Relaxed structures: P6322 BaAl2O4(0001) on P63/mmc MoSe2(0001)

3 cells of BaAl2O4(0001) on 7 of MoSe2(0001), with [10-10] along [5-4-10]; the film is strained by −2.5% and −2.5% in the plane and +1.3% along its normal. The learned potential PET-MAD placed the film on the substrate, for up to three pairs of terminations. DFT then relaxed up to 6 Å on each side of the interface, with the rest of the substrate held and the rest of the film rigid, and the same atoms of each slab alone.

The interface (30 Al, 15 Ba, 28 Mo, 60 O and 56 Se atoms), relaxed in r2SCAN+rVV10:
189
Lattice="-1.655 8.5995 0 -6.6199 -5.733 0 0 0 60.48" pbc="T T F"
Se -6.615 -1.911 7.062
Se -3.305 -1.911 7.062
Se -4.96 0.955 7.062
Se -1.65 0.955 7.062
Se -6.615 3.822 7.062
Se -3.305 3.822 7.062
Se -1.65 6.688 7.062
Mo -6.617 -3.823 8.716
Mo -4.962 -0.956 8.716
Mo -1.652 -0.956 8.716
Mo -6.617 1.91 8.716
Mo -3.307 1.91 8.716
Mo -4.962 4.777 8.716
Mo -1.652 4.777 8.716
Se -6.617 -1.912 10.366
Se -3.307 -1.912 10.366
Se -4.962 0.954 10.366
Se -1.653 0.954 10.366
Se -6.617 3.821 10.366
Se -3.308 3.821 10.366
Se -1.653 6.687 10.366
Se -6.62 -3.822 13.65
Se -4.965 -0.955 13.65
Se -1.655 -0.956 13.65
Se -6.62 1.911 13.65
Se -3.31 1.911 13.65
Se -4.965 4.777 13.65
Se -1.655 4.777 13.65
Mo -6.62 -1.911 15.31
Mo -3.31 -1.911 15.31
Mo -4.965 0.956 15.31
Mo -1.655 0.955 15.31
Mo -6.62 3.822 15.31
Mo -3.31 3.822 15.31
Mo -1.655 6.689 15.31
Se -6.62 -3.822 16.969
Se -4.965 -0.955 16.969
Se -1.655 -0.956 16.969
Se -6.62 1.911 16.969
Se -3.31 1.911 16.969
Se -4.965 4.777 16.969
Se -1.655 4.777 16.969
Se -6.62 -1.911 20.213
Se -3.31 -1.911 20.213
Se -4.965 0.956 20.213
Se -1.655 0.955 20.213
Se -6.62 3.822 20.213
Se -3.31 3.822 20.213
Se -1.655 6.689 20.213
Mo -6.62 -3.822 21.873
Mo -4.965 -0.955 21.873
Mo -1.655 -0.956 21.873
Mo -6.62 1.911 21.873
Mo -3.31 1.911 21.873
Mo -4.965 4.777 21.873
Mo -1.655 4.777 21.873
Se -6.62 -1.911 23.532
Se -3.31 -1.911 23.532
Se -4.965 0.956 23.532
Se -1.655 0.955 23.532
Se -6.62 3.822 23.532
Se -3.31 3.822 23.532
Se -1.655 6.689 23.532
Se -6.612 -3.836 26.778
Se -4.949 -0.969 26.812
Se -1.664 -0.973 26.812
Se -6.617 1.902 26.787
Se -3.316 1.901 26.778
Se -4.966 4.784 26.811
Se -1.651 4.777 26.778
Mo -6.629 -1.927 28.434
Mo -1.653 0.959 28.433
Mo -3.297 3.807 28.433
Mo -3.309 -1.921 28.494
Mo -4.972 0.956 28.453
Mo -6.623 3.8 28.452
Mo -1.639 6.681 28.452
Se -6.624 -3.828 30.095
Se -5.007 -0.96 30.111
Se -1.626 -0.928 30.109
Se -6.617 1.902 30.126
Se -3.301 1.907 30.095
Se -4.946 4.729 30.111
Se -1.654 4.762 30.095
Al -6.037 -0.988 32.84
Al -1.115 -0.08 32.831
Al -4.44 3.798 32.841
O -6.562 -2.565 33.104
O -7.19 0.221 33.071
O -2.215 1.162 33.11
O -4.913 2.193 33.061
O -7.765 3.182 33.064
O -2.813 4.132 33.109
O -4.452 -0.639 33.277
O -5.54 4.992 33.278
O -3.257 6.968 33.263
Al -5.555 -3.872 33.605
Al -3.851 0.942 33.606
Al -2.189 5.661 33.605
Ba -6.624 1.868 35.34
O -5.611 -3.9 35.361
Ba -3.312 -1.955 35.375
O -3.853 1.007 35.362
Ba -1.658 2.823 35.376
O -2.142 5.634 35.361
Al -5.527 -3.867 37.108
Al -3.865 0.92 37.108
Al -2.205 5.687 37.108
O -5.021 -2.281 37.609
O -2.745 -0.311 37.609
O -5.487 0.556 37.611
O -0.522 1.511 37.611
O -3.366 2.497 37.609
O -6.055 3.511 37.609
O -1.09 4.466 37.609
O -3.832 5.333 37.611
O -1.711 7.274 37.609
Al -6.072 -0.998 38.108
Al -1.107 -0.042 38.108
Al -4.417 3.78 38.108
Ba -3.314 -1.953 39.855
O -6.072 -0.998 39.855
O -1.107 -0.042 39.855
Ba -6.624 1.869 39.855
Ba -1.659 2.824 39.855
O -4.417 3.78 39.855
Al -6.072 -0.998 41.603
Al -1.107 -0.042 41.603
Al -4.417 3.78 41.603
O -6.572 -2.58 42.101
O -4.452 -0.639 42.1
O -7.193 0.227 42.101
O -2.228 1.182 42.101
O -4.917 2.197 42.101
O -7.762 3.183 42.1
O -2.797 4.139 42.1
O -5.538 5.004 42.101
O -3.263 6.975 42.101
Al -5.521 -3.864 42.599
Al -3.866 0.914 42.599
Al -2.211 5.691 42.599
O -5.522 -3.864 44.346
Ba -3.314 -1.953 44.346
O -3.867 0.913 44.346
Ba -6.624 1.869 44.346
Ba -1.659 2.824 44.346
O -2.212 5.691 44.346
Al -5.521 -3.864 46.094
Al -3.866 0.914 46.094
Al -2.211 5.691 46.094
O -5.021 -2.281 46.59
O -2.745 -0.311 46.591
O -5.487 0.556 46.592
O -0.522 1.511 46.592
O -3.366 2.497 46.59
O -6.055 3.511 46.591
O -1.09 4.466 46.591
O -3.832 5.333 46.592
O -1.711 7.274 46.59
Al -6.072 -0.998 47.089
Al -1.107 -0.042 47.089
Al -4.417 3.78 47.089
Ba -3.314 -1.953 48.838
O -6.071 -1 48.837
O -1.106 -0.045 48.837
Ba -6.624 1.869 48.838
Ba -1.659 2.825 48.838
O -4.416 3.777 48.837
Al -6.071 -0.997 50.584
Al -1.106 -0.041 50.584
Al -4.416 3.781 50.584
O -6.574 -2.584 51.083
O -4.445 -0.636 51.08
O -7.197 0.232 51.078
O -2.232 1.188 51.078
O -4.92 2.193 51.083
O -7.755 3.186 51.08
O -2.79 4.141 51.08
O -5.542 5.01 51.078
O -3.265 6.971 51.083
Al -5.52 -3.862 51.666
Al -3.865 0.915 51.666
Al -2.21 5.693 51.666
Ba -3.312 -1.954 53.18
Ba -6.622 1.868 53.18
Ba -1.657 2.824 53.18
O -5.519 -3.862 53.401
O -3.864 0.915 53.401
O -2.209 5.693 53.401

The strained slab of P6322 BaAl2O4(0001) alone (30 Al, 15 Ba and 60 O atoms), relaxed in r2SCAN+rVV10:
105
Lattice="-1.655 8.5995 0 -6.6199 -5.733 0 0 0 33.6" pbc="T T F"
Al -6.079 -1.009 6.568
Al -1.114 -0.054 6.568
Al -4.424 3.768 6.568
O -6.583 -2.591 6.786
O -4.461 -0.655 6.812
O -7.197 0.217 6.79
O -2.232 1.172 6.791
O -4.929 2.187 6.786
O -7.771 3.167 6.812
O -2.806 4.122 6.813
O -5.542 4.994 6.79
O -3.273 6.964 6.787
Al -5.527 -3.872 7.245
Al -3.872 0.906 7.245
Al -2.217 5.683 7.245
O -5.522 -3.861 9.006
Ba -3.317 -1.959 9.015
O -3.867 0.917 9.006
Ba -6.627 1.863 9.015
Ba -1.662 2.818 9.015
O -2.211 5.694 9.006
Al -5.522 -3.865 10.755
Al -3.867 0.912 10.755
Al -2.212 5.69 10.755
O -5.022 -2.282 11.254
O -2.746 -0.312 11.255
O -5.488 0.554 11.257
O -0.523 1.51 11.257
O -3.367 2.496 11.254
O -6.056 3.51 11.255
O -1.091 4.465 11.255
O -3.833 5.332 11.257
O -1.712 7.273 11.254
Al -6.073 -0.999 11.753
Al -1.108 -0.043 11.753
Al -4.418 3.779 11.753
Ba -3.315 -1.954 13.501
O -6.073 -0.999 13.501
O -1.108 -0.044 13.501
Ba -6.625 1.868 13.501
Ba -1.66 2.823 13.501
O -4.418 3.778 13.501
Al -6.073 -0.999 15.248
Al -1.108 -0.044 15.248
Al -4.418 3.778 15.248
O -6.573 -2.582 15.746
O -4.452 -0.64 15.746
O -7.194 0.226 15.746
O -2.229 1.181 15.746
O -4.918 2.196 15.746
O -7.762 3.182 15.746
O -2.798 4.138 15.746
O -5.539 5.003 15.746
O -3.263 6.973 15.746
Al -5.521 -3.865 16.244
Al -3.866 0.913 16.244
Al -2.212 5.69 16.244
O -5.523 -3.866 17.992
Ba -3.315 -1.954 17.991
O -3.868 0.912 17.992
Ba -6.625 1.868 17.991
Ba -1.66 2.823 17.991
O -2.213 5.689 17.992
Al -5.522 -3.865 19.739
Al -3.867 0.912 19.739
Al -2.212 5.69 19.739
O -5.022 -2.282 20.236
O -2.746 -0.312 20.236
O -5.488 0.554 20.238
O -0.523 1.51 20.238
O -3.367 2.496 20.236
O -6.056 3.51 20.236
O -1.091 4.465 20.236
O -3.833 5.332 20.238
O -1.712 7.273 20.236
Al -6.073 -0.999 20.735
Al -1.108 -0.043 20.735
Al -4.418 3.779 20.735
Ba -3.315 -1.954 22.484
O -6.072 -1.001 22.482
O -1.107 -0.046 22.482
Ba -6.625 1.868 22.484
Ba -1.66 2.824 22.484
O -4.417 3.776 22.482
Al -6.072 -0.998 24.229
Al -1.107 -0.042 24.229
Al -4.417 3.78 24.229
O -6.575 -2.585 24.728
O -4.446 -0.637 24.725
O -7.198 0.231 24.723
O -2.233 1.187 24.723
O -4.92 2.192 24.728
O -7.756 3.185 24.725
O -2.791 4.14 24.725
O -5.543 5.009 24.723
O -3.265 6.97 24.728
Al -5.521 -3.863 25.312
Al -3.866 0.914 25.312
Al -2.211 5.692 25.312
Ba -3.312 -1.955 26.825
Ba -6.622 1.867 26.825
Ba -1.657 2.823 26.825
O -5.52 -3.863 27.047
O -3.865 0.914 27.047
O -2.21 5.691 27.047

The interface (30 Al, 15 Ba, 28 Mo, 60 O and 56 Se atoms), relaxed in r2SCAN+rVV10:
189
Lattice="-1.655 8.5995 0 -6.6199 -5.733 0 0 0 60.48" pbc="T T F"
Se -6.615 -1.911 6.95
Se -3.305 -1.911 6.95
Se -4.96 0.955 6.95
Se -1.65 0.955 6.95
Se -6.615 3.822 6.95
Se -3.305 3.822 6.95
Se -1.65 6.688 6.95
Mo -6.617 -3.823 8.604
Mo -4.962 -0.956 8.604
Mo -1.652 -0.956 8.604
Mo -6.617 1.91 8.604
Mo -3.307 1.91 8.604
Mo -4.962 4.777 8.604
Mo -1.652 4.777 8.604
Se -6.617 -1.912 10.253
Se -3.307 -1.912 10.253
Se -4.962 0.954 10.253
Se -1.653 0.954 10.253
Se -6.617 3.821 10.253
Se -3.308 3.821 10.253
Se -1.653 6.687 10.253
Se -6.62 -3.822 13.538
Se -4.965 -0.955 13.538
Se -1.655 -0.956 13.538
Se -6.62 1.911 13.538
Se -3.31 1.911 13.538
Se -4.965 4.777 13.538
Se -1.655 4.777 13.538
Mo -6.62 -1.911 15.197
Mo -3.31 -1.911 15.197
Mo -4.965 0.956 15.197
Mo -1.655 0.955 15.197
Mo -6.62 3.822 15.197
Mo -3.31 3.822 15.197
Mo -1.655 6.689 15.197
Se -6.62 -3.822 16.857
Se -4.965 -0.955 16.857
Se -1.655 -0.956 16.857
Se -6.62 1.911 16.857
Se -3.31 1.911 16.857
Se -4.965 4.777 16.857
Se -1.655 4.777 16.857
Se -6.62 -1.911 20.101
Se -3.31 -1.911 20.101
Se -4.965 0.956 20.101
Se -1.655 0.955 20.101
Se -6.62 3.822 20.101
Se -3.31 3.822 20.101
Se -1.655 6.689 20.101
Mo -6.62 -3.822 21.76
Mo -4.965 -0.955 21.76
Mo -1.655 -0.956 21.76
Mo -6.62 1.911 21.76
Mo -3.31 1.911 21.76
Mo -4.965 4.777 21.76
Mo -1.655 4.777 21.76
Se -6.62 -1.911 23.42
Se -3.31 -1.911 23.42
Se -4.965 0.956 23.42
Se -1.655 0.955 23.42
Se -6.62 3.822 23.42
Se -3.31 3.822 23.42
Se -1.655 6.689 23.42
Se -4.963 -0.944 26.647
Se -1.654 -0.946 26.646
Se -6.614 -3.817 26.658
Se -6.62 1.925 26.661
Se -3.312 1.919 26.652
Se -4.968 4.782 26.658
Se -1.655 4.787 26.66
Mo -6.607 -1.904 28.309
Mo -3.308 -1.899 28.302
Mo -4.963 0.961 28.31
Mo -1.659 0.958 28.306
Mo -6.618 3.83 28.322
Mo -3.318 3.823 28.313
Mo -1.661 6.709 28.312
Se -1.649 4.785 29.933
Se -6.631 -3.809 29.968
Se -4.959 -0.949 29.969
Se -1.662 -0.944 29.974
Se -6.619 1.913 29.979
Se -3.309 1.917 29.97
Se -4.958 4.797 29.977
O -5.737 -1.724 33.027
O -4.134 3.026 33.03
O -2.41 7.801 33.032
Ba -6.852 3.987 33.23
Ba -3.579 0.18 33.251
Ba -1.91 4.975 33.303
Al -5.758 -1.737 34.767
Al -4.118 3.041 34.77
Al -2.447 7.834 34.772
O -6.348 -3.287 35.333
O -6.817 -0.458 35.344
O -1.861 0.511 35.319
O -5.164 4.331 35.333
O -4.131 -1.452 35.355
O -4.69 1.489 35.35
O -7.436 2.371 35.359
O -2.486 3.323 35.353
O -3.032 6.288 35.363
Al -6.318 1.131 35.844
Al -1.354 2.092 35.835
Al -4.661 5.915 35.843
Ba -3.558 0.176 37.595
O -6.316 1.124 37.591
O -1.35 2.08 37.586
Ba -6.868 3.999 37.591
Ba -1.905 4.953 37.603
O -4.663 5.902 37.591
Al -6.317 1.128 39.338
Al -1.352 2.084 39.338
Al -4.662 5.906 39.338
O -4.645 -2.962 39.835
O -2.421 -1.141 39.837
O -5.265 -0.156 39.835
O -0.3 0.799 39.835
O -2.99 1.815 39.835
O -5.731 2.681 39.837
O -0.766 3.637 39.837
O -3.61 4.621 39.835
O -1.335 6.593 39.835
Al -5.765 -1.738 40.334
Al -4.11 3.039 40.334
Al -2.455 7.817 40.334
O -5.765 -1.739 42.081
Ba -3.558 0.172 42.081
O -4.11 3.039 42.081
Ba -6.868 3.994 42.081
Ba -1.903 4.95 42.081
O -2.455 7.816 42.081
Al -5.765 -1.739 43.829
Al -4.11 3.039 43.829
Al -2.455 7.816 43.829
O -6.352 -3.291 44.326
O -4.127 -1.47 44.327
O -6.817 -0.454 44.327
O -1.852 0.501 44.327
O -4.697 1.486 44.326
O -7.437 2.352 44.327
O -2.472 3.308 44.327
O -5.162 4.323 44.327
O -3.042 6.264 44.326
Al -6.317 1.128 44.825
Al -1.352 2.083 44.825
Al -4.662 5.905 44.825
Ba -3.558 0.172 46.572
O -6.316 1.129 46.572
O -1.351 2.084 46.572
Ba -6.868 3.994 46.572
Ba -1.904 4.95 46.572
O -4.661 5.906 46.572
Al -6.317 1.128 48.32
Al -1.352 2.084 48.32
Al -4.662 5.906 48.32
O -4.645 -2.962 48.816
O -2.421 -1.141 48.818
O -5.265 -0.156 48.817
O -0.3 0.799 48.817
O -2.99 1.815 48.816
O -5.731 2.681 48.818
O -0.766 3.637 48.818
O -3.61 4.621 48.817
O -1.335 6.593 48.816
Al -5.765 -1.738 49.315
Al -4.11 3.039 49.315
Al -2.455 7.817 49.315
O -5.764 -1.741 51.062
Ba -3.558 0.172 51.065
O -4.109 3.037 51.062
Ba -6.868 3.994 51.065
Ba -1.903 4.95 51.065
O -2.454 7.814 51.062
Al -5.766 -1.739 52.821
Al -4.111 3.039 52.821
Al -2.456 7.816 52.821
O -6.354 -3.293 53.274
O -4.125 -1.469 53.274
O -6.819 -0.451 53.269
O -1.854 0.504 53.269
O -4.699 1.484 53.274
O -7.435 2.353 53.274
O -2.47 3.309 53.274
O -5.164 4.327 53.269
O -3.044 6.262 53.274
Al -6.318 1.128 53.518
Al -1.353 2.084 53.518
Al -4.663 5.906 53.518

The strained slab of P6322 BaAl2O4(0001) alone (30 Al, 15 Ba and 60 O atoms), relaxed in r2SCAN+rVV10:
105
Lattice="-1.655 8.5995 0 -6.6199 -5.733 0 0 0 33.6" pbc="T T F"
O -5.762 -1.733 6.559
O -4.107 3.044 6.559
O -2.452 7.822 6.559
Ba -3.559 0.175 6.787
Ba -6.869 3.997 6.787
Ba -1.904 4.953 6.787
Al -5.765 -1.734 8.295
Al -4.11 3.043 8.295
Al -2.455 7.821 8.295
O -6.344 -3.289 8.871
O -4.13 -1.458 8.874
O -6.823 -0.457 8.871
O -1.858 0.499 8.871
O -4.689 1.488 8.871
O -7.44 2.364 8.874
O -2.475 3.32 8.874
O -5.168 4.321 8.871
O -3.034 6.266 8.871
Al -6.317 1.132 9.369
Al -1.352 2.087 9.369
Al -4.662 5.909 9.369
Ba -3.558 0.175 11.124
O -6.315 1.131 11.117
O -1.35 2.086 11.117
Ba -6.868 3.997 11.124
Ba -1.903 4.953 11.124
O -4.66 5.908 11.117
Al -6.317 1.13 12.867
Al -1.352 2.086 12.867
Al -4.662 5.908 12.867
O -4.645 -2.96 13.363
O -2.421 -1.139 13.365
O -5.265 -0.154 13.364
O -0.3 0.801 13.364
O -2.99 1.817 13.363
O -5.731 2.683 13.365
O -0.766 3.639 13.365
O -3.61 4.623 13.364
O -1.335 6.595 13.363
Al -5.765 -1.736 13.862
Al -4.11 3.041 13.862
Al -2.455 7.819 13.862
O -5.765 -1.737 15.61
Ba -3.558 0.175 15.61
O -4.11 3.041 15.61
Ba -6.868 3.997 15.61
Ba -1.903 4.952 15.61
O -2.455 7.818 15.61
Al -5.765 -1.736 17.357
Al -4.11 3.041 17.357
Al -2.455 7.819 17.357
O -6.352 -3.289 17.854
O -4.127 -1.467 17.855
O -6.817 -0.452 17.855
O -1.852 0.503 17.855
O -4.697 1.488 17.854
O -7.437 2.355 17.855
O -2.472 3.31 17.855
O -5.162 4.325 17.855
O -3.042 6.266 17.854
Al -6.317 1.13 18.353
Al -1.352 2.086 18.353
Al -4.662 5.908 18.353
Ba -3.558 0.174 20.1
O -6.316 1.131 20.1
O -1.351 2.087 20.1
Ba -6.868 3.996 20.1
Ba -1.903 4.952 20.1
O -4.661 5.909 20.1
Al -6.317 1.13 21.848
Al -1.352 2.086 21.848
Al -4.662 5.908 21.848
O -4.645 -2.96 22.345
O -2.421 -1.139 22.347
O -5.265 -0.154 22.345
O -0.3 0.801 22.345
O -2.99 1.817 22.345
O -5.731 2.683 22.347
O -0.766 3.639 22.347
O -3.61 4.623 22.345
O -1.335 6.595 22.345
Al -5.765 -1.736 22.843
Al -4.11 3.041 22.843
Al -2.455 7.819 22.843
O -5.764 -1.739 24.591
Ba -3.558 0.175 24.593
O -4.109 3.039 24.591
Ba -6.868 3.997 24.593
Ba -1.903 4.952 24.593
O -2.454 7.816 24.591
Al -5.765 -1.736 26.35
Al -4.11 3.041 26.35
Al -2.455 7.819 26.35
O -6.354 -3.291 26.802
O -4.125 -1.467 26.802
O -6.819 -0.449 26.798
O -1.854 0.507 26.798
O -4.699 1.486 26.802
O -7.435 2.355 26.802
O -2.47 3.311 26.802
O -5.164 4.329 26.798
O -3.044 6.264 26.802
Al -6.318 1.131 27.047
Al -1.353 2.086 27.047
Al -4.663 5.908 27.047
